Relaxed structures: Pm-3m FeNi3(100) on Fm-3m Cs2ZrCl6(100)

4 cells of FeNi3(100) on 1 of Cs2ZrCl6(100), with [001] along [011]; the film is strained by +4.1% and +4.1% in the plane and −4.5% along its normal. The learned potential PET-MAD placed the film on the substrate, for up to three pairs of terminations. DFT then relaxed up to 6 Å on each side of the interface, with the rest of the substrate held and the rest of the film rigid, and the same atoms of each slab alone.

The interface (24 Cl, 8 Cs, 16 Fe, 48 Ni and 4 Zr atoms), relaxed in r2SCAN+rVV10:
100
Lattice="7.2954 0 0 0 7.2954 0 0 0 48" pbc="T T F"
Cl 3.64 3.64 6.656
Cs 3.635 7.294 6.895
Zr 3.651 3.646 9.15
Cl 1.911 1.891 9.18
Cl 5.386 1.891 9.168
Cl 1.902 5.39 9.174
Cl 5.387 5.397 9.166
Cl 3.653 3.646 11.627
Cs 0.006 3.647 11.754
Cs 3.65 7.293 11.809
Cl 7.293 7.291 11.912
Zr 0 0 14.387
Cl 1.75 1.75 14.387
Cl 5.546 1.75 14.387
Cl 1.75 5.546 14.387
Cl 5.546 5.546 14.387
Cl 0 0 16.862
Cs 3.648 0 16.967
Cs 0 3.648 16.967
Cl 3.648 3.648 17.071
Cl 1.898 1.898 19.546
Cl 5.397 1.898 19.546
Zr 3.648 3.648 19.546
Cl 1.898 5.397 19.546
Cl 5.397 5.397 19.546
Cl 3.645 3.647 22.022
Cs 7.287 3.643 22.112
Cs 3.627 7.293 22.162
Cl 7.25 7.286 22.253
Cl 1.738 1.716 24.688
Cl 5.518 1.735 24.713
Cl 1.735 5.57 24.69
Cl 5.513 5.561 24.729
Zr 7.263 7.292 24.71
Cs 0.027 3.645 26.806
Cl 7.288 0.008 27.276
Ni 6.704 7.14 29.587
Ni 1.239 1.695 29.714
Ni 4.851 1.703 29.695
Ni 3.043 3.508 29.705
Ni 1.239 5.314 29.732
Ni 4.852 5.307 29.698
Ni 3.052 7.151 29.71
Ni 6.675 3.508 29.775
Fe 1.204 7.155 31.242
Fe 4.894 7.153 31.22
Ni 6.685 1.646 31.282
Ni 3.047 1.676 31.291
Fe 1.23 3.501 31.263
Fe 4.853 3.504 31.267
Ni 3.05 5.333 31.297
Ni 6.683 5.371 31.286
Ni 1.217 1.676 32.968
Ni 4.868 1.675 32.968
Ni 3.042 3.504 32.974
Ni 6.691 3.505 32.954
Ni 1.217 5.333 32.967
Ni 4.869 5.335 32.97
Ni 3.046 7.153 32.967
Ni 6.69 7.154 32.981
Ni 3.043 1.681 34.632
Ni 6.691 1.681 34.632
Fe 1.219 3.505 34.632
Fe 4.867 3.505 34.632
Ni 3.043 5.329 34.632
Ni 6.691 5.329 34.632
Fe 1.219 7.152 34.632
Fe 4.867 7.152 34.632
Ni 1.219 1.681 36.306
Ni 4.867 1.681 36.306
Ni 3.043 3.505 36.306
Ni 6.691 3.505 36.306
Ni 1.219 5.329 36.306
Ni 4.867 5.329 36.306
Ni 3.043 7.152 36.306
Ni 6.691 7.152 36.306
Ni 3.043 1.681 37.979
Ni 6.691 1.681 37.979
Fe 1.219 3.505 37.979
Fe 4.867 3.505 37.979
Ni 3.043 5.329 37.979
Ni 6.691 5.329 37.979
Fe 1.219 7.152 37.979
Fe 4.867 7.152 37.979
Ni 1.219 1.681 39.653
Ni 4.867 1.681 39.653
Ni 3.043 3.505 39.653
Ni 6.691 3.505 39.653
Ni 1.219 5.329 39.653
Ni 4.867 5.329 39.653
Ni 3.043 7.152 39.653
Ni 6.691 7.152 39.653
Ni 3.043 1.681 41.326
Ni 6.691 1.681 41.326
Fe 1.219 3.505 41.326
Fe 4.867 3.505 41.326
Ni 3.043 5.329 41.326
Ni 6.691 5.329 41.326
Fe 1.219 7.152 41.326
Fe 4.867 7.152 41.326

The strained slab of Pm-3m FeNi3(100) alone (16 Fe and 48 Ni atoms), relaxed in r2SCAN+rVV10:
64
Lattice="7.2954 0 0 0 7.2954 0 0 0 25.6" pbc="T T F"
Ni 1.216 1.681 7.026
Ni 4.864 1.681 7.026
Ni 3.04 3.505 7.026
Ni 6.688 3.505 7.026
Ni 1.216 5.329 7.026
Ni 4.864 5.329 7.026
Ni 3.04 7.153 7.026
Ni 6.688 7.153 7.026
Ni 3.04 1.681 8.608
Ni 6.688 1.681 8.608
Fe 1.216 3.505 8.57
Fe 4.864 3.505 8.57
Ni 3.04 5.329 8.608
Ni 6.688 5.329 8.608
Fe 1.216 7.153 8.57
Fe 4.864 7.153 8.57
Ni 1.216 1.681 10.294
Ni 4.864 1.681 10.294
Ni 3.04 3.505 10.294
Ni 6.688 3.505 10.294
Ni 1.216 5.329 10.294
Ni 4.864 5.329 10.294
Ni 3.04 7.153 10.294
Ni 6.688 7.153 10.294
Ni 3.04 1.681 11.963
Ni 6.688 1.681 11.963
Fe 1.216 3.505 11.963
Fe 4.864 3.505 11.963
Ni 3.04 5.329 11.963
Ni 6.688 5.329 11.963
Fe 1.216 7.153 11.963
Fe 4.864 7.153 11.963
Ni 1.216 1.681 13.637
Ni 4.864 1.681 13.637
Ni 3.04 3.505 13.637
Ni 6.688 3.505 13.637
Ni 1.216 5.329 13.637
Ni 4.864 5.329 13.637
Ni 3.04 7.153 13.637
Ni 6.688 7.153 13.637
Ni 3.04 1.681 15.31
Ni 6.688 1.681 15.31
Fe 1.216 3.505 15.31
Fe 4.864 3.505 15.31
Ni 3.04 5.329 15.31
Ni 6.688 5.329 15.31
Fe 1.216 7.153 15.31
Fe 4.864 7.153 15.31
Ni 1.216 1.681 16.984
Ni 4.864 1.681 16.984
Ni 3.04 3.505 16.984
Ni 6.688 3.505 16.984
Ni 1.216 5.329 16.984
Ni 4.864 5.329 16.984
Ni 3.04 7.153 16.984
Ni 6.688 7.153 16.984
Ni 3.04 1.681 18.658
Ni 6.688 1.681 18.658
Fe 1.216 3.505 18.658
Fe 4.864 3.505 18.658
Ni 3.04 5.329 18.658
Ni 6.688 5.329 18.658
Fe 1.216 7.153 18.658
Fe 4.864 7.153 18.658

The interface (24 Cl, 8 Cs, 16 Fe, 48 Ni and 4 Zr atoms), relaxed in r2SCAN+rVV10:
100
Lattice="7.2954 0 0 0 7.2954 0 0 0 48" pbc="T T F"
Cl 3.64 3.64 6.608
Cs 3.635 7.294 6.848
Cl 1.911 1.891 9.133
Cl 5.386 1.891 9.121
Zr 3.651 3.646 9.103
Cl 1.902 5.39 9.127
Cl 5.387 5.397 9.119
Cl 3.653 3.646 11.579
Cs 0.006 3.647 11.707
Cs 3.65 7.293 11.761
Cl 7.293 7.291 11.865
Zr 0 0 14.34
Cl 1.75 1.75 14.34
Cl 5.546 1.75 14.34
Cl 1.75 5.546 14.34
Cl 5.546 5.546 14.34
Cl 0 0 16.815
Cs 3.648 0 16.919
Cs 0 3.648 16.919
Cl 3.648 3.648 17.024
Cl 1.898 1.898 19.499
Cl 5.397 1.898 19.499
Zr 3.648 3.648 19.499
Cl 1.898 5.397 19.499
Cl 5.397 5.397 19.499
Cl 3.645 3.645 21.969
Cs 7.294 3.636 22.037
Cs 3.637 7.29 22.081
Cl 7.287 7.283 22.117
Cl 1.743 1.716 24.584
Cl 5.528 1.72 24.573
Cl 1.743 5.55 24.581
Cl 5.529 5.545 24.569
Zr 7.281 7.28 24.568
Cs 7.283 3.633 26.686
Cl 7.266 7.277 27.118
Fe 7.218 7.249 29.578
Fe 3.565 3.613 29.734
Fe 3.566 7.247 29.707
Ni 1.754 1.809 29.815
Ni 5.382 1.808 29.811
Ni 1.753 5.405 29.818
Ni 5.383 5.405 29.814
Fe 7.217 3.611 29.854
Ni 7.214 1.743 31.389
Ni 3.568 1.777 31.396
Ni 1.767 3.606 31.424
Ni 5.368 3.606 31.422
Ni 3.568 5.435 31.399
Ni 7.215 5.47 31.393
Ni 1.732 7.255 31.367
Ni 5.404 7.255 31.365
Ni 1.743 1.773 33.076
Ni 5.391 1.773 33.075
Fe 3.568 3.605 33.084
Fe 7.214 3.606 33.057
Ni 1.743 5.44 33.076
Ni 5.391 5.44 33.076
Fe 3.568 7.255 33.059
Fe 7.215 7.255 33.075
Ni 3.567 1.782 34.747
Ni 7.215 1.782 34.747
Ni 1.743 3.606 34.747
Ni 5.391 3.606 34.747
Ni 3.567 5.43 34.747
Ni 7.215 5.43 34.747
Ni 1.743 7.254 34.747
Ni 5.391 7.254 34.747
Ni 1.743 1.782 36.421
Ni 5.391 1.782 36.421
Fe 3.567 3.606 36.421
Fe 7.215 3.606 36.421
Ni 1.743 5.43 36.421
Ni 5.391 5.43 36.421
Fe 3.567 7.254 36.421
Fe 7.215 7.254 36.421
Ni 3.567 1.782 38.095
Ni 7.215 1.782 38.095
Ni 1.743 3.606 38.095
Ni 5.391 3.606 38.095
Ni 3.567 5.43 38.095
Ni 7.215 5.43 38.095
Ni 1.743 7.254 38.095
Ni 5.391 7.254 38.095
Ni 1.743 1.782 39.768
Ni 5.391 1.782 39.768
Fe 3.567 3.606 39.768
Fe 7.215 3.606 39.768
Ni 1.743 5.43 39.768
Ni 5.391 5.43 39.768
Fe 3.567 7.254 39.768
Fe 7.215 7.254 39.768
Ni 3.567 1.782 41.442
Ni 7.215 1.782 41.442
Ni 1.743 3.606 41.442
Ni 5.391 3.606 41.442
Ni 3.567 5.43 41.442
Ni 7.215 5.43 41.442
Ni 1.743 7.254 41.442
Ni 5.391 7.254 41.442

The strained slab of Pm-3m FeNi3(100) alone (16 Fe and 48 Ni atoms), relaxed in r2SCAN+rVV10:
64
Lattice="7.2954 0 0 0 7.2954 0 0 0 25.6" pbc="T T F"
Fe 3.566 3.605 6.931
Fe 7.214 3.605 6.931
Fe 3.566 7.253 6.931
Fe 7.214 7.253 6.931
Ni 1.742 1.781 7.013
Ni 5.39 1.781 7.013
Ni 1.742 5.429 7.013
Ni 5.39 5.429 7.013
Ni 3.566 1.781 8.605
Ni 7.214 1.781 8.605
Ni 1.742 3.605 8.605
Ni 5.39 3.605 8.605
Ni 3.566 5.429 8.605
Ni 7.214 5.429 8.605
Ni 1.742 7.253 8.605
Ni 5.39 7.253 8.605
Ni 1.742 1.781 10.289
Ni 5.39 1.781 10.289
Fe 3.566 3.605 10.281
Fe 7.214 3.605 10.281
Ni 1.742 5.429 10.289
Ni 5.39 5.429 10.289
Fe 3.566 7.253 10.281
Fe 7.214 7.253 10.281
Ni 3.566 1.781 11.963
Ni 7.214 1.781 11.963
Ni 1.742 3.605 11.963
Ni 5.39 3.605 11.963
Ni 3.566 5.429 11.963
Ni 7.214 5.429 11.963
Ni 1.742 7.253 11.963
Ni 5.39 7.253 11.963
Ni 1.742 1.781 13.637
Ni 5.39 1.781 13.637
Fe 3.566 3.605 13.637
Fe 7.214 3.605 13.637
Ni 1.742 5.429 13.637
Ni 5.39 5.429 13.637
Fe 3.566 7.253 13.637
Fe 7.214 7.253 13.637
Ni 3.566 1.781 15.31
Ni 7.214 1.781 15.31
Ni 1.742 3.605 15.31
Ni 5.39 3.605 15.31
Ni 3.566 5.429 15.31
Ni 7.214 5.429 15.31
Ni 1.742 7.253 15.31
Ni 5.39 7.253 15.31
Ni 1.742 1.781 16.984
Ni 5.39 1.781 16.984
Fe 3.566 3.605 16.984
Fe 7.214 3.605 16.984
Ni 1.742 5.429 16.984
Ni 5.39 5.429 16.984
Fe 3.566 7.253 16.984
Fe 7.214 7.253 16.984
Ni 3.566 1.781 18.658
Ni 7.214 1.781 18.658
Ni 1.742 3.605 18.658
Ni 5.39 3.605 18.658
Ni 3.566 5.429 18.658
Ni 7.214 5.429 18.658
Ni 1.742 7.253 18.658
Ni 5.39 7.253 18.658
